Relaxed surfaces of TiSr3Fe2O8 (P4/mmm)

Miller indices refer to the conventional cell with roughly a = 3.9 Å, c = 11.8 Å. A slab's termination, or an adsorbate's site, needn't be the most stable one. Unless it was free, the lattice is the bulk crystal's, which may come from another functional.

A (102) slab (16 Fe, 64 O, 24 Sr and 8 Ti atoms), relaxed in r2SCAN+U with the first 44 atoms held:
112
Lattice="7.8103 0 0 0 14.0022 0 0 0 29.2974" pbc="T T F"
Sr 1.953 10.228 12.065
Sr 5.858 10.228 12.065
Ti 0 7.467 12.562
O 1.953 7.467 12.562
Ti 3.905 7.467 12.562
O 5.858 7.467 12.562
Sr 1.953 4.707 13.059
Sr 5.858 4.707 13.059
O 0 11.992 13.25
O 3.905 11.992 13.25
O 1.953 1.854 13.494
O 5.858 1.854 13.494
O 0 9.083 13.648
O 3.905 9.083 13.648
Fe 0 2.11 13.666
Fe 3.905 2.11 13.666
O 0 6.378 14.182
O 3.905 6.378 14.182
Sr 1.953 13.379 14.182
Sr 5.858 13.379 14.182
O 0 3.673 14.717
O 3.905 3.673 14.717
Fe 0 10.646 14.698
Fe 3.905 10.646 14.698
O 1.953 10.902 14.87
O 5.858 10.902 14.87
O 0 0.765 15.115
O 3.905 0.765 15.115
Sr 1.953 8.05 15.306
Sr 5.858 8.05 15.306
Ti 0 5.289 15.803
O 1.953 5.289 15.803
Ti 3.905 5.289 15.803
O 5.858 5.289 15.803
Sr 1.953 2.528 16.3
Sr 5.858 2.528 16.3
O 0 9.813 16.491
O 3.905 9.813 16.491
O 1.953 13.678 16.736
O 5.858 13.678 16.736
O 0 6.905 16.889
O 3.905 6.905 16.889
Fe 0 13.934 16.908
Fe 3.905 13.934 16.908
O 0 11.045 7.919
O 0 7.941 8.419
O 3.905 7.818 8.627
Ti 0 9.631 9.05
Sr 1.783 12.281 9.067
Sr 6.027 12.281 9.067
Ti 3.905 9.41 9.405
O 2.008 9.732 9.354
O 5.802 9.732 9.354
Sr 1.846 7.074 9.763
Sr 5.964 7.074 9.763
O 0 0.074 9.933
O 3.905 0.252 10.001
O 1.948 4.138 10.011
O 5.862 4.138 10.011
O 3.905 11.41 10.172
Fe 0 4.194 10.476
Fe 3.905 4.246 10.466
O 0 11.217 10.575
Sr 1.95 1.484 10.807
Sr 5.86 1.484 10.807
O 0 8.499 11.01
O 3.905 8.712 11.103
O 0 5.767 11.43
O 3.905 5.868 11.367
Fe 3.905 12.868 11.376
Fe 0 12.834 11.495
O 1.959 13.136 11.644
O 5.852 13.136 11.644
O 0 2.915 11.83
O 3.905 2.999 11.851
O 0 4.135 17.391
O 3.905 4.226 17.417
Sr 1.947 11.071 17.482
Sr 5.864 11.071 17.482
O 3.905 1.542 17.795
Fe 0 8.495 17.996
Fe 3.905 8.512 17.981
O 0 1.394 18.114
O 1.955 8.536 18.076
O 5.855 8.536 18.076
O 0 12.677 18.442
Sr 2.048 5.788 18.501
Sr 5.762 5.788 18.501
O 3.905 12.762 18.507
O 1.893 2.955 19.038
O 5.917 2.955 19.038
Ti 0 3.231 18.951
Sr 2.046 0.397 19.349
Sr 5.764 0.397 19.349
Ti 3.905 2.991 19.275
O 0 10.046 19.502
O 3.905 10.067 19.495
O 0 7.399 19.755
O 3.905 7.387 19.754
O 0 4.651 20.119
Fe 0 11.778 20.075
Fe 3.905 11.785 20.109
O 3.905 4.653 20.154
O 3.905 1.618 20.404
Sr 1.954 8.82 20.502
Sr 5.856 8.82 20.502
O 1.946 12.032 20.524
O 5.864 12.032 20.524
Fe 0 6.182 21.166
Fe 3.905 6.168 21.191
O 1.948 6.525 21.591
O 5.863 6.525 21.591

A (101) slab (12 Fe, 48 O, 18 Sr and 6 Ti atoms), relaxed in r2SCAN+U with the first 30 atoms held:
84
Lattice="7.8103 0 0 3.9052 12.2601 0 0 0 26.5053" pbc="T T F"
O 3.905 9.15 11.402
O 7.81 9.15 11.402
O 1.953 4.605 11.934
O 5.858 4.605 11.934
Fe 3.905 4.898 12.033
Fe 7.81 4.898 12.033
Sr 5.858 11.059 12.043
Sr 9.763 11.059 12.043
O 3.905 6.683 12.633
O 7.81 6.683 12.633
O 3.905 0.813 12.72
O 7.81 0.813 12.72
Sr 1.953 2.398 13.253
Sr 5.858 2.398 13.253
Ti 3.905 8.528 13.253
O 5.858 8.528 13.253
Ti 7.81 8.528 13.253
O 9.763 8.528 13.253
O 3.905 3.983 13.785
O 7.81 3.983 13.785
O 3.905 10.374 13.873
O 7.81 10.374 13.873
Sr 1.953 5.997 14.462
Sr 5.858 5.997 14.462
Fe 3.905 12.159 14.473
Fe 7.81 12.159 14.473
O 1.953 0.192 14.571
O 5.858 0.192 14.571
O 3.905 7.906 15.104
O 7.81 7.906 15.104
O 3.905 10.839 7.851
O 1.947 5.795 8.083
O 5.863 5.795 8.083
Fe 7.81 6.12 8.432
Fe 3.905 6.159 8.385
Sr 1.819 0.113 8.614
Sr 5.992 0.113 8.614
O 7.81 1.914 8.979
O 3.905 2.001 8.963
O 3.905 7.907 8.992
O 7.81 7.867 9.078
Ti 3.905 9.815 9.302
Sr 1.962 3.624 9.464
Sr 5.849 3.624 9.464
O 5.926 9.885 9.478
O 9.695 9.885 9.478
Ti 7.81 9.65 9.666
O 7.81 11.63 10.011
O 7.81 5.144 10.051
O 3.905 5.236 10.056
O 3.905 11.606 10.339
Fe 3.905 1.158 10.714
Sr 5.761 7.33 10.734
Sr 9.859 7.33 10.734
Fe 7.81 1.166 10.81
O 1.961 1.457 10.865
O 5.849 1.457 10.865
O 1.944 3.34 15.64
O 5.866 3.34 15.64
Fe 3.905 3.63 15.695
Fe 7.81 3.638 15.792
Sr 5.761 9.726 15.771
Sr 9.859 9.726 15.771
O 3.905 5.451 16.167
O 3.905 11.821 16.449
O 7.81 5.427 16.494
O 7.81 11.912 16.454
Ti 7.81 7.407 16.839
Sr 1.943 1.172 17.041
Sr 5.867 1.172 17.041
O 5.925 7.172 17.028
O 9.695 7.172 17.028
Ti 3.905 7.241 17.203
O 7.81 9.189 17.428
O 7.81 2.795 17.542
O 3.905 2.882 17.526
O 3.905 9.15 17.513
Sr 2.086 4.683 17.891
Sr 5.724 4.683 17.891
Fe 3.905 10.897 18.121
Fe 7.81 10.937 18.074
O 5.863 11.262 18.422
O 9.757 11.262 18.422
O 3.905 6.218 18.654

A (103) slab (16 Fe, 64 O, 24 Sr and 8 Ti atoms), relaxed in r2SCAN+U with the first 46 atoms held:
112
Lattice="7.8103 0 0 3.9052 16.5019 0 0 0 26.4146" pbc="T T F"
O 5.858 16.227 11.644
O 9.763 16.227 11.644
Sr 1.953 2.607 11.777
Sr 5.858 2.607 11.777
O 1.953 5.412 11.832
Ti 3.905 5.412 11.832
O 5.858 5.412 11.832
Ti 7.81 5.412 11.832
Fe 3.905 10.882 11.801
Fe 7.81 10.882 11.801
Sr 5.858 13.663 11.832
Sr 9.763 13.663 11.832
Sr 1.953 8.217 11.887
Sr 5.858 8.217 11.887
Fe 3.905 16.444 11.863
Fe 7.81 16.444 11.863
O 5.858 11.099 12.02
O 9.763 11.099 12.02
O 3.905 14.84 13.019
O 7.81 14.84 13.019
O 3.905 1.269 13.2
O 7.81 1.269 13.2
O 3.905 4.026 13.207
O 7.81 4.026 13.207
O 3.905 6.783 13.214
O 7.81 6.783 13.214
O 3.905 9.713 13.395
O 7.81 9.713 13.395
O 5.858 13.454 14.394
O 9.763 13.454 14.394
Sr 5.858 16.337 14.528
Sr 9.763 16.337 14.528
O 1.953 2.64 14.582
Ti 3.905 2.64 14.582
O 5.858 2.64 14.582
Ti 7.81 2.64 14.582
Sr 1.953 5.444 14.637
Sr 5.858 5.444 14.637
Fe 3.905 8.11 14.552
Fe 7.81 8.11 14.552
Sr 5.858 10.89 14.582
Sr 9.763 10.89 14.582
Fe 3.905 13.671 14.613
Fe 7.81 13.671 14.613
O 5.858 8.327 14.771
O 9.763 8.327 14.771
O 7.81 6.685 7.865
O 3.905 6.511 8.045
O 7.81 9.812 7.968
O 1.952 2.641 8.638
O 5.858 2.641 8.638
O 5.848 13.354 8.608
O 9.772 13.354 8.608
Ti 7.81 8.218 8.814
Sr 1.842 5.593 9.019
Sr 5.968 5.593 9.019
Fe 7.81 13.54 9.048
Fe 3.905 2.749 9.114
Fe 7.81 2.696 9.11
Ti 3.905 7.917 9.118
O 2.016 8.251 9.116
O 5.794 8.251 9.116
Fe 3.905 13.534 9.104
Sr 5.861 16.444 9.248
Sr 9.759 16.444 9.248
Sr 5.979 10.793 9.27
Sr 9.642 10.793 9.27
O 3.905 15.198 9.845
O 7.81 15.174 9.856
O 7.81 1.318 10.327
O 3.905 1.356 10.327
O 7.81 4.083 10.312
O 3.905 4.175 10.292
O 3.905 9.719 10.318
O 7.81 6.776 10.541
O 7.81 12.354 10.495
O 7.81 9.493 10.6
O 3.905 12.469 10.631
O 3.905 6.933 10.662
O 7.81 1.119 15.753
O 3.905 12.085 15.784
O 7.81 15.06 15.815
O 3.905 1.276 15.874
O 7.81 12.199 15.92
O 7.81 3.877 16.123
O 3.905 3.968 16.103
O 3.905 6.733 16.088
O 7.81 6.695 16.087
O 3.905 14.834 16.097
O 3.905 9.355 16.57
O 7.81 9.379 16.559
Sr 5.979 13.76 17.145
Sr 9.642 13.76 17.145
Sr 1.949 8.109 17.167
Sr 5.861 8.109 17.167
Ti 7.81 0.134 17.297
Fe 7.81 5.302 17.3
Fe 3.905 5.355 17.304
Fe 3.905 11.019 17.311
O 5.794 16.303 17.299
O 9.826 16.303 17.299
Sr 2.063 2.458 17.396
Sr 5.747 2.458 17.396
Fe 7.81 11.014 17.367
Ti 7.81 16.335 17.6
O 1.953 5.41 17.776
O 5.858 5.41 17.776
O 5.848 11.2 17.807
O 9.772 11.2 17.807
O 7.81 1.54 18.369
O 7.81 14.741 18.447
O 3.905 1.366 18.549

A (100) slab (12 Fe, 48 O, 18 Sr and 6 Ti atoms), relaxed in r2SCAN+U with the first 28 atoms held:
84
Lattice="7.8103 0 0 0 11.6215 0 0 0 25.1629" pbc="T T F"
O 0 0 11.605
O 3.905 0 11.605
Sr 1.953 2.014 11.605
Sr 5.858 2.014 11.605
O 0 4.139 11.605
O 3.905 4.139 11.605
Sr 1.953 5.811 11.605
Sr 5.858 5.811 11.605
O 0 7.483 11.605
O 3.905 7.483 11.605
Sr 1.953 9.607 11.605
Sr 5.858 9.607 11.605
Ti 0 0 13.558
O 1.953 0 13.558
Ti 3.905 0 13.558
O 5.858 0 13.558
O 0 1.947 13.558
O 3.905 1.947 13.558
Fe 0 3.83 13.558
Fe 3.905 3.83 13.558
O 1.953 4.139 13.558
O 5.858 4.139 13.558
O 1.953 7.483 13.558
O 5.858 7.483 13.558
Fe 0 7.791 13.558
Fe 3.905 7.791 13.558
O 0 9.675 13.558
O 3.905 9.675 13.558
O 0 0 7.699
O 3.905 0 7.699
O 0 4.031 7.657
O 3.905 4.031 7.657
Sr 1.953 5.811 7.668
Sr 5.858 5.811 7.668
O 0 7.591 7.657
O 3.905 7.591 7.657
Sr 1.953 2.046 7.911
Sr 5.858 2.046 7.911
Sr 1.953 9.576 7.911
Sr 5.858 9.576 7.911
Ti 0 0 9.584
O 1.953 0 9.637
Ti 3.905 0 9.584
O 5.858 0 9.637
Fe 0 3.867 9.623
Fe 3.905 3.867 9.623
O 1.953 4.19 9.602
O 5.858 4.19 9.602
O 1.953 7.431 9.602
O 5.858 7.431 9.602
Fe 0 7.754 9.623
Fe 3.905 7.754 9.623
O 0 1.966 9.666
O 3.905 1.966 9.666
O 0 9.655 9.666
O 3.905 9.655 9.666
O 0 0 15.494
O 3.905 0 15.494
O 0 4.144 15.528
O 3.905 4.144 15.528
O 0 7.477 15.528
O 3.905 7.477 15.528
Sr 1.953 2.014 15.589
Sr 5.858 2.014 15.589
Sr 1.953 5.811 15.631
Sr 5.858 5.811 15.631
Sr 1.953 9.608 15.589
Sr 5.858 9.608 15.589
Ti 0 0 17.316
Ti 3.905 0 17.316
O 0 1.914 17.331
O 3.905 1.914 17.331
O 0 9.707 17.331
O 3.905 9.707 17.331
O 1.953 0 17.43
O 5.858 0 17.43
Fe 0 3.756 17.411
Fe 3.905 3.756 17.411
Fe 0 7.866 17.411
Fe 3.905 7.866 17.411
O 1.953 4.111 17.565
O 5.858 4.111 17.565
O 1.953 7.511 17.565
O 5.858 7.511 17.565

A (201) slab (24 Fe, 96 O, 36 Sr and 12 Ti atoms), relaxed in r2SCAN+U with the first 58 atoms held:
168
Lattice="7.8103 0 0 3.9052 23.5688 0 0 0 26.9536" pbc="T T F"
Sr 1.953 4.113 11.551
Sr 5.858 4.113 11.551
O 3.905 5.762 11.828
O 7.81 5.762 11.828
O 5.858 17.546 11.828
O 9.763 17.546 11.828
Fe 3.905 17.85 11.879
Fe 7.81 17.85 11.879
Sr 1.953 7.857 12.18
Sr 5.858 7.857 12.18
O 3.905 19.708 12.191
O 7.81 19.708 12.191
O 3.905 9.843 12.514
O 7.81 9.843 12.514
Ti 3.905 21.628 12.514
O 5.858 21.628 12.514
Ti 7.81 21.628 12.514
O 9.763 21.628 12.514
Sr 5.858 11.829 12.848
Sr 9.763 11.829 12.848
O 3.905 23.547 12.837
O 7.81 23.547 12.837
Fe 3.905 1.836 13.149
Fe 7.81 1.836 13.149
O 1.953 2.14 13.2
O 5.858 2.14 13.2
O 3.905 13.925 13.2
O 7.81 13.925 13.2
Sr 5.858 15.574 13.477
Sr 9.763 15.574 13.477
O 1.953 5.438 13.754
O 5.858 5.438 13.754
Fe 3.905 5.742 13.805
Fe 7.81 5.742 13.805
O 3.905 17.223 13.754
O 7.81 17.223 13.754
O 3.905 7.6 14.117
O 7.81 7.6 14.117
Sr 5.858 19.318 14.106
Sr 9.763 19.318 14.106
O 1.953 9.52 14.44
Ti 3.905 9.52 14.44
O 5.858 9.52 14.44
Ti 7.81 9.52 14.44
O 3.905 21.304 14.44
O 7.81 21.304 14.44
O 3.905 11.439 14.762
O 7.81 11.439 14.762
Sr 5.858 23.29 14.773
Sr 9.763 23.29 14.773
O 3.905 1.817 15.125
O 7.81 1.817 15.125
Fe 3.905 13.297 15.074
Fe 7.81 13.297 15.074
O 5.858 13.601 15.125
O 9.763 13.601 15.125
Sr 1.953 3.466 15.402
Sr 5.858 3.466 15.402
Sr 1.95 5.241 7.685
O 5.851 18.128 7.837
O 9.756 18.095 7.83
O 3.726 6.833 8
O 7.988 6.834 8
Fe 3.894 18.501 8.099
Fe 7.813 18.501 8.099
Sr 5.857 8.292 8.395
Sr 1.952 8.673 8.495
O 3.864 20.32 8.473
O 7.81 20.32 8.476
O 3.866 10.565 8.669
O 7.85 10.565 8.669
O 5.828 22.223 8.652
O 9.731 22.281 8.659
Ti 3.97 22.215 8.79
Ti 7.869 22.216 8.79
O 1.942 3.016 9.001
O 3.839 0.578 9.058
O 7.829 0.577 9.062
O 5.851 2.811 9.213
Sr 5.857 12.419 9.153
Sr 9.762 12.488 9.202
Fe 3.926 2.392 9.326
Fe 7.782 2.394 9.326
O 3.902 14.419 9.287
O 7.811 14.419 9.287
Sr 5.855 16.136 9.504
Sr 9.761 16.126 9.526
O 1.953 5.96 9.914
Fe 3.893 6.456 9.901
Fe 7.822 6.456 9.902
O 3.898 17.82 9.872
O 7.81 17.819 9.872
O 5.858 6.375 9.961
Sr 5.866 19.924 10.207
Sr 9.771 19.934 10.223
O 3.702 8.283 10.352
O 8.013 8.283 10.352
O 5.858 10.012 10.512
Ti 3.913 10.192 10.508
Ti 7.802 10.192 10.508
O 1.952 10.393 10.625
O 3.903 21.959 10.582
O 7.811 21.962 10.583
Sr 1.962 0.312 10.891
Sr 5.869 0.325 10.859
O 4.077 12.096 10.971
O 7.637 12.096 10.971
O 3.869 2.444 11.216
O 7.84 2.445 11.217
Fe 3.934 13.964 11.194
Fe 7.78 13.964 11.194
O 9.762 14.183 11.244
O 5.857 14.382 11.268
O 3.875 5.133 15.737
O 7.846 5.134 15.737
O 9.764 16.765 15.686
O 5.858 16.964 15.71
Fe 3.876 17.183 15.759
Fe 7.84 17.183 15.76
O 3.733 19.051 15.982
O 7.983 19.051 15.982
Sr 1.943 7.266 16.063
Sr 5.846 7.254 16.094
O 5.858 20.754 16.328
O 3.908 9.188 16.371
O 7.81 9.185 16.37
Ti 3.898 20.955 16.446
Ti 7.819 20.955 16.446
O 9.763 21.135 16.441
O 4.108 22.864 16.602
O 7.608 22.864 16.601
Sr 1.944 11.223 16.747
Sr 5.85 11.213 16.731
O 5.858 1.203 16.992
O 1.953 1.618 17.04
Fe 3.893 1.122 17.051
Fe 7.822 1.122 17.052
O 3.912 13.328 17.081
O 7.81 13.329 17.081
Sr 5.86 15.021 17.428
Sr 9.765 15.011 17.45
Fe 3.933 5.185 17.628
Fe 7.789 5.187 17.628
O 5.865 4.768 17.741
O 3.908 16.728 17.666
O 7.81 16.728 17.666
Sr 5.858 18.659 17.751
Sr 9.763 18.728 17.801
O 3.886 7.001 17.892
O 7.876 7.001 17.896
O 1.963 4.562 17.953
Ti 3.841 8.933 18.164
Ti 7.752 8.931 18.163
O 1.983 8.924 18.302
O 5.89 8.867 18.294
O 3.944 20.582 18.284
O 7.771 20.582 18.284
O 3.947 10.827 18.481
O 7.81 10.827 18.478
Sr 5.858 22.475 18.458
Sr 9.764 22.855 18.559
Fe 3.916 12.646 18.855
Fe 7.808 12.646 18.854
O 0.179 0.745 18.953
O 3.727 0.745 18.953
O 9.77 13.019 19.117
O 5.865 13.052 19.124
Sr 1.955 2.337 19.269

A (110) slab (8 Fe, 32 O, 12 Sr and 4 Ti atoms), relaxed in r2SCAN+U:
56
Lattice="5.5227 0 0 0 11.6215 0 0 0 26.4455" pbc="T T F"
O 1.447 3.978 7.932
O 1.445 7.644 7.931
O 1.204 0 8.179
Sr 0.192 5.811 8.803
Sr 0.044 2.036 9.003
Sr 0.044 9.586 9.001
Fe 2.649 3.735 9.225
Fe 2.648 7.886 9.224
Ti 2.571 0 9.297
O 2.971 1.88 9.275
O 2.969 9.742 9.276
O 4.536 -0.001 10.153
O 4.242 4.255 10.175
O 4.241 7.367 10.174
O 1.414 4.093 10.64
O 1.414 7.525 10.638
O 1.657 0.002 10.863
Ti 5.359 0 11.781
O 5.463 1.965 11.823
Fe 5.425 3.844 11.787
Sr 2.736 5.811 11.834
Fe 5.426 7.777 11.786
O 5.466 9.657 11.822
Sr 2.646 2.04 11.973
Sr 2.646 9.582 11.971
O 3.898 11.62 12.958
O 4.038 4.135 13.103
O 4.038 7.488 13.101
O 1.277 4.134 13.344
O 1.277 7.486 13.343
O 1.136 0.001 13.487
Sr 5.408 2.04 14.474
Sr 5.408 9.582 14.473
O 2.705 1.965 14.624
Sr 5.497 5.811 14.611
O 2.702 9.657 14.623
Ti 2.598 0 14.664
Fe 2.664 3.844 14.66
Fe 2.664 7.777 14.658
O 4.418 11.62 15.582
O 4.175 4.097 15.807
O 4.176 7.528 15.805
O 1.775 0.001 16.292
O 1.48 4.254 16.272
O 1.48 7.367 16.271
Ti 5.332 0 17.148
O 0.207 1.88 17.17
Fe 5.41 3.735 17.222
Fe 5.411 7.887 17.221
O 0.21 9.742 17.171
Sr 2.806 2.035 17.444
Sr 2.806 9.586 17.443
Sr 2.953 5.811 17.642
O 3.965 0 18.267
O 4.207 3.977 18.515
O 4.208 7.644 18.513
